Relaxed crystal structures

Sc2Cu4As5 (I4/mmm), relaxed in r2SCAN+rVV10:
{"group": "I4/mmm", "cell": {"a": 3.758, "c": 25.307}, "sites": [["Sc", "4e", 0, 0, 0.1641], ["Cu", "8g", 0, 0.5, 0.0628], ["As", "2a", 0, 0, 0], ["As", "4d", 0, 0.5, 0.25], ["As", "4e", 0, 0, 0.3743]]}

Sc3CuN (Pm-3m), relaxed in r2SCAN+rVV10:
{"group": "Pm-3m", "cell": {"a": 4.354}, "sites": [["Cu", "1a", 0, 0, 0], ["N", "1b", 0.5, 0.5, 0.5], ["Sc", "3c", 0, 0.5, 0.5]]}

Sc3CuC (Pm-3m), relaxed in r2SCAN+rVV10:
{"group": "Pm-3m", "cell": {"a": 4.454}, "sites": [["Cu", "1a", 0, 0, 0], ["C", "1b", 0.5, 0.5, 0.5], ["Sc", "3c", 0, 0.5, 0.5]]}

Sc3CuN (R-3c), relaxed in r2SCAN+rVV10:
{"group": "R-3c", "cell": {"a": 6.101, "c": 15}, "sites": [["Sc", "18e", 0.4251, 0, 0.25], ["Cu", "6a", 0, 0, 0.25], ["N", "6b", 0, 0, 0]]}

Sc3CuC (R-3c), relaxed in r2SCAN+rVV10:
{"group": "R-3c", "cell": {"a": 6.228, "c": 15.414}, "sites": [["Sc", "18e", 0.4239, 0, 0.25], ["Cu", "6a", 0, 0, 0.25], ["C", "6b", 0, 0, 0]]}

Sc2CuC (P63/mmc), relaxed in PBE:
{"group": "P6_3/mmc", "cell": {"a": 3.384, "c": 12.929}, "sites": [["Sc", "4f", "1/3", "2/3", 0.0931], ["Cu", "2d", "1/3", "2/3", 0.75], ["C", "2a", 0, 0, 0]]}

Sc3CuB (R-3c), relaxed in PBE:
{"group": "R-3c", "cell": {"a": 6.478, "c": 15.815}, "sites": [["Sc", "18e", 0.4135, 0, 0.25], ["Cu", "6a", 0, 0, 0.25], ["B", "6b", 0, 0, 0]]}

CuScO3 (P63/mmc), relaxed in r2SCAN+rVV10:
{"group": "P6_3/mmc", "cell": {"a": 3.288, "c": 11.395}, "sites": [["Cu", "2c", "1/3", "2/3", 0.25], ["Sc", "2a", 0, 0, 0], ["O", "4f", "1/3", "2/3", 0.0849], ["O", "2d", "1/3", "2/3", 0.75]]}
